Relaxed crystal structures

Li2CuPO4 (Pmn21), relaxed in HSE06:
{"group": "Pmn2_1", "cell": {"a": 6.215, "b": 5.234, "c": 5.006}, "sites": [["Li", "4b", 0.2495, 0.3237, 0.986], ["Cu", "2a", 0.5, 0.8175, 0.9888], ["P", "2a", 0, 0.8181, -0.0099], ["O", "4b", 0.2008, 0.6811, 0.8765], ["O", "2a", 0, 0.1017, 0.9057], ["O", "2a", 0.5, 0.202, 0.7964]]}

Li2CuPO4 (Cmcm), relaxed in HSE06:
{"group": "Cmcm", "cell": {"a": 7.373, "b": 7.357, "c": 6.203}, "sites": [["Li", "8e", 0.1869, 0, 0], ["Cu", "4c", 0, 0.2757, 0.25], ["P", "4c", 0, 0.6797, 0.25], ["O", "8f", 0, 0.193, 0.5507], ["O", "8g", 0.1698, 0.5592, 0.25]]}

LiCuMgSiO4 (C2221), relaxed in HSE06:
{"group": "C222_1", "cell": {"a": 7.429, "b": 7.575, "c": 6.337}, "sites": [["Si", "4a", 0.1746, 0, 0], ["Cu", "4a", 0.7792, 0, 0], ["Mg", "4b", 0, 0.6813, 0.25], ["Li", "4b", 0, 0.3075, 0.25], ["O", "8c", 0.3086, 0.003, 0.2062], ["O", "8c", 0.0472, 0.8253, 0.0037]]}

NaLiCuPO4 (C2221), relaxed in HSE06:
{"group": "C222_1", "cell": {"a": 7.51, "b": 8.082, "c": 6.231}, "sites": [["P", "4a", 0.1752, 0, 0], ["Cu", "4a", 0.7797, 0, 0], ["Li", "4b", 0, 0.697, 0.25], ["Na", "4b", 0, 0.3134, 0.25], ["O", "8c", 0.2989, 0.024, 0.1988], ["O", "8c", 0.0588, 0.8464, 0.0272]]}

NaLiCuPO4 (P62), relaxed in HSE06:
{"group": "P6_2", "cell": {"a": 5.632, "c": 11.501}, "sites": [["P", "3b", 0.5, 0.5, 0.3333], ["Li", "3b", 0.5, 0.5, 0.8325], ["Na", "3b", 0.5, 0.5, 0.082], ["Cu", "3a", 0, 0, 0.0781], ["O", "6c", 0.7603, 0.1367, 0.079], ["O", "6c", 0.4876, 0.2181, 0.9259]]}

Li2CuPO4 (P3221), relaxed in HSE06:
{"group": "P3_221", "cell": {"a": 5.033, "c": 11.946}, "sites": [["Li", "6c", 0.1402, 0.3346, 0.0897], ["Cu", "3a", 0.3142, 0, "2/3"], ["P", "3b", 0.4737, 0, "1/6"], ["O", "6c", 0.0792, 0.3397, 0.9333], ["O", "6c", 0.1998, 0.4749, 0.4725]]}

NaLiCuPO4 (P32), relaxed in HSE06:
{"group": "P3_2", "cell": {"a": 5.272, "c": 12.271}, "sites": [["Li", "3a", 0.1466, 0.3679, 0.0897], ["Na", "3a", 0.3001, 0.1102, 0.9054], ["Cu", "3a", 0.3031, -0.0421, 0.6574], ["P", "3a", 0.4937, 0.0281, 0.1694], ["O", "3a", 0.0699, 0.3844, 0.9401], ["O", "3a", 0.3665, 0.1534, 0.0888], ["O", "3a", 0.2572, 0.4971, 0.4529], ["O", "3a", 0.4381, 0.1781, 0.5283]]}

KLiCuPO4 (P32), relaxed in r2SCAN:
{"group": "P3_2", "cell": {"a": 5.42, "c": 12.329}, "sites": [["Li", "3a", 0.1559, 0.4187, 0.09], ["K", "3a", 0.283, 0.0615, 0.9159], ["Cu", "3a", 0.276, 0.9112, 0.6484], ["P", "3a", 0.5137, 0.074, 0.1716], ["O", "3a", 0.0674, 0.4191, 0.9417], ["O", "3a", 0.4114, 0.2617, 0.1192], ["O", "3a", 0.3586, 0.5246, 0.4248], ["O", "3a", 0.4144, 0.157, 0.5296]]}

KLiCuPO4 (P32), relaxed in HSE06:
{"group": "P3_2", "cell": {"a": 5.451, "c": 12.398}, "sites": [["Li", "3a", 0.1552, 0.4174, 0.09], ["K", "3a", 0.2877, 0.0648, 0.9167], ["Cu", "3a", 0.2753, 0.9123, 0.6491], ["P", "3a", 0.5141, 0.0712, 0.1723], ["O", "3a", 0.0664, 0.4196, 0.942], ["O", "3a", 0.4122, 0.2572, 0.12], ["O", "3a", 0.3563, 0.5246, 0.4267], ["O", "3a", 0.4117, 0.1592, 0.5298]]}

RbLiCuPO4 (P32), relaxed in r2SCAN:
{"group": "P3_2", "cell": {"a": 5.537, "c": 12.356}, "sites": [["Li", "3a", 0.1687, 0.4382, 0.09], ["Rb", "3a", 0.2686, 0.0741, 0.9154], ["Cu", "3a", 0.2625, 0.8971, 0.6445], ["P", "3a", 0.5309, 0.0805, 0.1733], ["O", "3a", 0.0643, 0.4523, 0.945], ["O", "3a", 0.4161, 0.2593, 0.1278], ["O", "3a", 0.3608, 0.512, 0.4233], ["O", "3a", 0.4081, 0.1436, 0.5265]]}

RbK2Li3Cu3(PO4)3 (P1), relaxed in HSE06:
{"group": "P1", "cell": {"a": 5.467, "b": 5.483, "c": 12.418, "alpha": 90.21, "beta": 89.57, "gamma": 119.54}, "sites": [["Li", "1a", 0.16, 0.424, 0.09], ["Li", "1a", 0.582, 0.7346, 0.7525], ["Li", "1a", 0.2642, 0.8362, 0.4219], ["Rb", "1a", 0.2791, 0.0646, 0.9151], ["K", "1a", 0.9343, 0.2158, 0.5812], ["K", "1a", 0.7836, 0.709, 0.2484], ["Cu", "1a", 0.2735, 0.9049, 0.6458], ["Cu", "1a", 0.0914, 0.3551, 0.3146], ["Cu", "1a", 0.6354, 0.7238, 0.9782], ["P", "1a", 0.521, 0.0688, 0.173], ["P", "1a", 0.9292, 0.4442, 0.8363], ["P", "1a", 0.557, 0.4778, 0.5035], ["O", "1a", 0.0637, 0.4352, 0.9418], ["O", "1a", 0.5801, 0.6403, 0.6058], ["O", "1a", 0.3608, 0.9264, 0.2753], ["O", "1a", 0.4192, 0.2575, 0.1244], ["O", "1a", 0.7549, 0.1545, 0.7866], ["O", "1a", 0.8436, 0.5768, 0.451], ["O", "1a", 0.3569, 0.5155, 0.4251], ["O", "1a", 0.4834, 0.8339, 0.0922], ["O", "1a", 0.1669, 0.6377, 0.756], ["O", "1a", 0.4133, 0.1542, 0.5284], ["O", "1a", 0.8455, 0.2464, 0.1962], ["O", "1a", 0.7419, 0.585, 0.8567]]}

KLiCuPO4 (C2), relaxed in HSE06:
{"group": "C2", "cell": {"a": 7.42, "b": 7.049, "c": 5.159, "beta": 134.41}, "sites": [["P", "2a", 0, 0, 0], ["K", "2a", 0, 0.4987, 0], ["Li", "2b", 0, 0.7527, 0.5], ["Cu", "2b", 0, 0.2301, 0.5], ["O", "4c", 0.1771, 0.1295, 1.0163], ["O", "4c", 0.8438, 0.8727, 0.6601]]}

KLiCuPO4 (P21212), relaxed in HSE06:
{"group": "P2_12_12", "cell": {"a": 5.445, "b": 5.284, "c": 6.992}, "sites": [["Li", "2a", 0, 0, -0.004], ["Cu", "2a", 0, 0, 0.4282], ["P", "2b", 0, 0.5, 0.2334], ["K", "2b", 0, 0.5, 0.7457], ["O", "4c", 0.147, 0.3173, 0.3651], ["O", "4c", 0.1798, 0.6521, 0.1079]]}

KLiCuPO4 (P21), relaxed in HSE06:
{"group": "P2_1", "cell": {"a": 5.516, "b": 5.65, "c": 6.943, "beta": 85.39}, "sites": [["Li", "2a", 0.8457, 0.97, 0.9126], ["Cu", "2a", 0.7404, 0.0877, 0.3907], ["P", "2a", 0.7114, 0.5935, 0.2388], ["K", "2a", 0.74, 0.4972, 0.7554], ["O", "2a", 0.8571, 0.3846, 0.3199], ["O", "2a", 0.6504, 0.7708, 0.4071], ["O", "2a", 0.8921, 0.7079, 0.0842], ["O", "2a", 0.478, 0.5158, 0.1545]]}

KLiCuPO4 (P1), relaxed in HSE06:
{"group": "P1", "cell": {"a": 5.342, "b": 5.545, "c": 12.915, "alpha": 99.09, "beta": 92.87, "gamma": 118.05}, "sites": [["K", "1a", 0, 0, 0], ["K", "1a", 0.0217, 0.4711, 0.289], ["K", "1a", 0.8266, 0.1655, 0.6436], ["Li", "1a", 0.3246, 0.3268, 0.4713], ["Li", "1a", 0.6282, 0.6684, 0.155], ["Li", "1a", 0.633, 0.3035, 0.0014], ["Cu", "1a", 0.307, 0.9322, 0.7789], ["Cu", "1a", 0.5299, 0.5409, 0.7084], ["Cu", "1a", 0.7244, 0.8858, 0.3649], ["P", "1a", 0.007, 0.7286, 0.549], ["P", "1a", 0.2903, 0.59, 0.9212], ["P", "1a", 0.3681, 0.0911, 0.2322], ["O", "1a", 0.0474, 0.9029, 0.1934], ["O", "1a", 0.0971, 0.5161, 0.506], ["O", "1a", 0.2261, 0.9549, 0.6425], ["O", "1a", 0.2917, 0.433, 0.81], ["O", "1a", 0.407, 0.9054, 0.9148], ["O", "1a", 0.4233, 0.2986, 0.3353], ["O", "1a", 0.4933, 0.5725, 0.0034], ["O", "1a", 0.5015, 0.8985, 0.2516], ["O", "1a", 0.5216, 0.2571, 0.1484], ["O", "1a", 0.707, 0.5782, 0.5868], ["O", "1a", 0.9872, 0.4629, 0.9472], ["O", "1a", 0.9907, 0.9004, 0.4684]]}
